Relaxed point defects in Cu2ZnSnTe3Se (Cm)

Each is one defect in a periodic cell, named by the atoms that it adds and removes. Nearby atoms may have rearranged, and its site needn't be the most stable one. Unless it was free, the lattice is the bulk crystal's, which may come from another functional.

One Zn vacancy (Cu12Se6Sn6Te18Zn5), relaxed in r2SCAN+rVV10:
47
Lattice="4.2138 8.4856 -5.9761 4.2301 8.4856 5.98 12.6576 0 -5.9723" pbc="T T T"
Sn 14.903 8.483 -9.123
Te 14.784 6.273 -7.404
Te 10.524 6.474 -7.359
Te 14.786 10.692 -7.405
Cu 12.677 6.47 -5.971
Cu 12.67 10.501 -5.982
Cu 16.965 10.716 -6.019
Cu 16.871 14.74 -5.967
Cu 12.63 1.953 -5.932
Cu 8.429 6.315 -5.903
Cu 8.431 10.655 -5.906
Te 12.597 4.233 -4.695
Se 12.771 8.489 -4.652
Te 16.819 8.483 -4.707
Te 12.574 12.746 -4.716
Se 16.971 12.713 -4.658
Se 8.49 4.249 -4.625
Se 4.342 8.48 -4.6
Te 8.268 8.485 -4.57
Zn 10.456 4.243 -3.113
Sn 10.612 8.488 -3.147
Zn 14.698 8.476 -3.102
Zn 10.442 12.731 -3.108
Sn 14.859 12.742 -3.086
Zn 18.917 12.722 -3.108
Sn 6.403 4.315 -3.007
Sn 6.414 12.641 -3.025
Te 6.323 6.627 -1.527
Te 6.339 10.341 -1.525
Te 6.306 2.022 -1.389
Te 2.096 2.217 -1.396
Te 10.537 6.281 -1.425
Te 14.767 6.449 -1.417
Te 14.761 10.511 -1.41
Te 10.538 10.696 -1.423
Te 10.542 14.751 -1.392
Cu 4.301 6.24 -0.036
Cu 8.374 6.475 -0.041
Cu 8.38 10.507 -0.027
Cu 12.649 10.722 0.021
Cu 8.415 15.007 0.044
Se 4.287 4.244 1.33
Se 8.517 8.486 1.325
Te 12.567 8.484 1.292
Te 8.384 12.723 1.273
Sn 6.426 8.484 2.905
Zn 10.446 8.496 2.887
